Relaxed structures from a DFT study of Bi on Cl's site in free-standing monolayer BiOCl

They can include metastable forms and reference structures, such as a clean host or a free molecule. Learned potentials proposed many of the starting structures, and made any amorphous part.

A slab (Bi51Cl49O50, charge -1, net moment 1 μB), relaxed in rev-vdW-DF2:
150
Lattice="19.3842 0 0 0 19.3842 0 0 0 21" pbc="T T F"
Cl 7.794 0.021 7.414
Cl 11.633 -0.001 7.439
Cl 7.76 3.887 7.447
Cl 11.627 3.879 7.439
Cl 15.467 3.856 7.415
Cl 7.746 7.746 7.441
Cl 0.021 7.794 7.414
Cl 3.887 7.76 7.447
Cl 11.623 7.755 7.429
Cl 15.486 7.774 7.436
Cl -0.001 11.633 7.439
Cl 3.879 11.627 7.439
Cl 7.755 11.623 7.429
Cl 11.63 11.63 7.425
Cl 15.505 11.637 7.429
Cl 3.856 15.467 7.414
Cl 7.774 15.486 7.436
Cl 11.637 15.505 7.429
Cl 15.513 15.513 7.44
Cl 19.374 15.5 7.446
Cl 15.499 19.374 7.446
Cl 0.019 0.019 7.478
Cl 3.87 0.007 7.468
Cl 0.008 3.868 7.468
Cl 3.856 3.855 7.479
Bi 9.689 1.934 8.848
Bi 13.572 1.942 8.848
Bi 9.697 5.814 8.843
Bi 13.579 5.821 8.845
Bi 1.935 9.69 8.848
Bi 5.815 9.697 8.843
Bi 9.694 9.694 8.841
Bi 13.571 9.69 8.837
Bi 17.44 9.682 8.845
Bi 1.942 13.572 8.848
Bi 5.821 13.579 8.845
Bi 9.691 13.571 8.837
Bi 13.567 13.568 8.841
Bi 17.446 13.565 8.843
Bi 9.682 17.44 8.845
Bi 13.565 17.447 8.843
Bi 1.939 1.94 8.886
Bi 5.826 1.902 8.881
Bi 17.436 1.976 8.881
Bi 1.902 5.827 8.881
Bi 5.807 5.807 8.858
Bi 17.473 5.788 8.89
Bi 1.976 17.436 8.881
Bi 5.787 17.473 8.889
Bi 17.456 17.456 8.858
O 5.899 0.002 10.097
O 17.431 0.001 10.145
O 11.631 1.938 10.13
O 15.489 1.919 10.143
O 7.772 1.958 10.143
O 5.83 3.876 10.146
O 9.702 3.888 10.129
O 13.574 3.88 10.119
O 17.363 3.875 10.098
O 3.876 5.83 10.146
O 7.756 5.818 10.129
O 11.635 5.821 10.122
O 15.492 5.84 10.14
O 0.002 5.899 10.097
O 1.958 7.772 10.143
O 5.818 7.756 10.129
O 9.691 7.756 10.122
O 13.56 7.765 10.12
O 17.421 7.769 10.14
O 3.888 9.702 10.129
O 7.756 9.691 10.122
O 11.627 9.695 10.117
O 15.497 9.701 10.12
O 19.381 9.687 10.119
O 1.938 11.63 10.13
O 5.821 11.635 10.122
O 9.695 11.627 10.117
O 13.566 11.634 10.117
O 17.44 11.626 10.122
O 3.88 13.574 10.119
O 7.765 13.56 10.12
O 11.634 13.566 10.117
O 15.505 13.57 10.121
O 19.373 13.559 10.129
O 1.919 15.489 10.143
O 5.84 15.492 10.14
O 9.701 15.497 10.12
O 13.57 15.505 10.121
O 17.443 15.505 10.129
O 0.001 17.431 10.145
O 3.875 17.362 10.097
O 7.769 17.421 10.14
O 11.626 17.44 10.122
O 15.505 17.443 10.129
O 9.687 19.381 10.119
O 13.559 19.373 10.129
O 3.882 1.945 10.179
O 19.378 1.932 10.178
O 1.945 3.882 10.178
O 1.931 19.378 10.178
Bi 11.617 -0.001 11.406
Bi 3.896 3.897 11.422
Bi 7.777 3.885 11.408
Bi 11.645 3.877 11.406
Bi 15.532 3.894 11.399
Bi 19.367 7.729 11.399
Bi 3.885 7.778 11.408
Bi 7.76 7.76 11.402
Bi 11.634 7.755 11.4
Bi 15.502 7.759 11.418
Bi -0.001 11.617 11.406
Bi 3.877 11.645 11.406
Bi 7.755 11.634 11.4
Bi 11.631 11.631 11.397
Bi 15.506 11.627 11.4
Bi 3.894 15.532 11.399
Bi 7.759 15.502 11.418
Bi 11.627 15.507 11.4
Bi 15.502 15.503 11.402
Bi 19.377 15.485 11.408
Bi 7.728 19.367 11.399
Bi 15.485 19.377 11.407
Bi 19.367 19.367 11.422
Bi 3.719 0.157 11.629
Bi 0.158 3.72 11.629
Cl 5.833 1.92 12.849
Cl 13.544 1.921 12.818
Cl 9.718 1.957 12.818
Cl 17.427 1.954 12.849
Cl 1.92 5.832 12.849
Cl 5.821 5.821 12.837
Cl 9.698 5.827 12.817
Cl 13.541 5.839 12.82
Cl 17.388 5.873 12.831
Cl 1.956 9.717 12.818
Cl 5.826 9.698 12.817
Cl 9.691 9.692 12.813
Cl 13.551 9.71 12.817
Cl 17.423 9.72 12.82
Cl 1.921 13.543 12.818
Cl 5.838 13.541 12.82
Cl 9.71 13.55 12.817
Cl 13.569 13.569 12.813
Cl 17.435 13.562 12.816
Cl 1.955 17.426 12.849
Cl 5.873 17.389 12.831
Cl 9.721 17.422 12.82
Cl 13.562 17.434 12.816
Cl 17.438 17.438 12.836
Bi 1.939 1.939 13.586

A slab (Bi51Cl49O50, charge -2), relaxed in rev-vdW-DF2:
150
Lattice="19.3842 0 0 0 19.3842 0 0 0 21" pbc="T T F"
Cl 11.629 11.629 7.45
Cl 0.024 0.024 7.534
Cl 3.854 0.025 7.534
Cl 7.792 0.007 7.465
Cl 15.468 0.006 7.465
Cl 0.025 3.85 7.533
Cl 3.851 3.851 7.533
Cl 7.79 3.87 7.466
Cl 11.631 3.882 7.473
Cl 15.469 3.869 7.465
Cl 0.007 7.789 7.464
Cl 3.869 7.789 7.465
Cl 7.763 7.764 7.474
Cl 11.629 7.756 7.458
Cl 15.494 7.765 7.473
Cl 3.881 11.63 7.473
Cl 7.756 11.629 7.458
Cl 15.503 11.63 7.457
Cl 19.38 11.63 7.472
Cl 0.008 15.469 7.463
Cl 3.87 15.471 7.465
Cl 7.765 15.494 7.474
Cl 11.63 15.502 7.458
Cl 15.494 15.494 7.474
Cl 11.631 19.378 7.474
Bi 9.687 1.939 8.898
Bi 13.575 1.938 8.898
Bi 9.685 5.818 8.892
Bi 13.577 5.818 8.891
Bi 1.939 9.688 8.897
Bi 5.818 9.685 8.891
Bi 9.691 9.691 8.883
Bi 13.57 9.691 8.883
Bi 17.443 9.685 8.891
Bi 1.939 13.576 8.898
Bi 5.818 13.578 8.892
Bi 9.691 13.571 8.884
Bi 13.57 13.57 8.883
Bi 17.443 13.578 8.891
Bi 9.683 17.443 8.892
Bi 13.577 17.443 8.892
Bi 1.936 1.94 8.98
Bi 5.825 1.937 8.963
Bi 17.436 1.938 8.967
Bi 1.938 5.826 8.963
Bi 5.776 5.776 8.951
Bi 17.487 5.775 8.952
Bi 1.937 17.438 8.967
Bi 5.774 17.486 8.953
Bi 17.487 17.487 8.954
O 5.888 0.007 10.178
O 17.371 0.006 10.178
O 7.788 1.939 10.203
O 11.631 1.939 10.18
O 15.473 1.939 10.204
O 5.885 3.87 10.18
O 9.696 3.889 10.17
O 13.565 3.889 10.17
O 17.373 3.871 10.179
O 7.766 5.835 10.189
O 11.631 5.825 10.166
O 15.495 5.836 10.189
O 0.006 5.888 10.177
O 3.87 5.885 10.179
O 1.939 7.788 10.202
O 5.834 7.766 10.189
O 9.697 7.763 10.165
O 13.563 7.764 10.164
O 17.425 7.767 10.188
O 3.888 9.696 10.169
O 7.763 9.697 10.165
O 11.63 9.696 10.158
O 15.498 9.699 10.163
O 19.373 9.696 10.168
O 1.938 11.631 10.178
O 5.824 11.63 10.166
O 9.696 11.63 10.158
O 13.564 11.63 10.158
O 17.437 11.631 10.165
O 3.889 13.565 10.17
O 7.763 13.562 10.165
O 11.63 13.564 10.158
O 15.498 13.562 10.164
O 19.373 13.566 10.169
O 1.939 15.474 10.204
O 5.835 15.495 10.189
O 9.698 15.497 10.165
O 13.562 15.497 10.165
O 17.425 15.494 10.189
O 0.006 17.37 10.177
O 3.871 17.374 10.179
O 7.767 17.425 10.189
O 11.631 17.436 10.167
O 15.494 17.424 10.189
O 9.696 19.373 10.169
O 13.565 19.372 10.17
O 3.89 1.939 10.266
O 19.372 1.939 10.27
O 1.939 3.89 10.266
O 1.938 19.372 10.27
Bi 11.63 7.754 11.442
Bi 7.754 11.63 11.442
Bi 11.63 11.63 11.436
Bi 15.506 11.63 11.442
Bi 19.382 11.631 11.45
Bi 11.63 15.506 11.442
Bi 11.63 -0.002 11.451
Bi 7.75 3.892 11.452
Bi 11.631 3.877 11.451
Bi 15.512 3.895 11.451
Bi 3.893 7.75 11.451
Bi 7.76 7.759 11.459
Bi 15.501 7.761 11.458
Bi 19.367 7.75 11.45
Bi 3.878 11.631 11.451
Bi 3.893 15.512 11.452
Bi 7.76 15.5 11.46
Bi 15.501 15.5 11.459
Bi 19.366 15.514 11.452
Bi 7.748 19.367 11.451
Bi 15.512 19.366 11.451
Bi 0.119 0.123 11.685
Bi 3.762 0.118 11.675
Bi 0.118 3.765 11.677
Bi 3.769 3.769 11.665
Cl 5.87 1.941 12.917
Cl 9.737 1.941 12.881
Cl 13.526 1.94 12.882
Cl 17.397 1.939 12.918
Cl 9.723 5.846 12.881
Cl 13.541 5.846 12.881
Cl 1.939 5.868 12.917
Cl 5.876 5.876 12.912
Cl 17.386 5.878 12.911
Cl 1.939 9.735 12.881
Cl 5.844 9.723 12.881
Cl 9.708 9.709 12.875
Cl 13.555 9.709 12.875
Cl 17.419 9.723 12.88
Cl 1.94 13.526 12.881
Cl 5.845 13.54 12.881
Cl 17.418 13.538 12.881
Cl 9.708 13.554 12.875
Cl 13.554 13.553 12.875
Cl 1.941 17.395 12.918
Cl 5.879 17.389 12.912
Cl 9.724 17.418 12.881
Cl 13.539 17.417 12.881
Cl 17.385 17.383 12.912
Bi 1.942 1.941 13.55
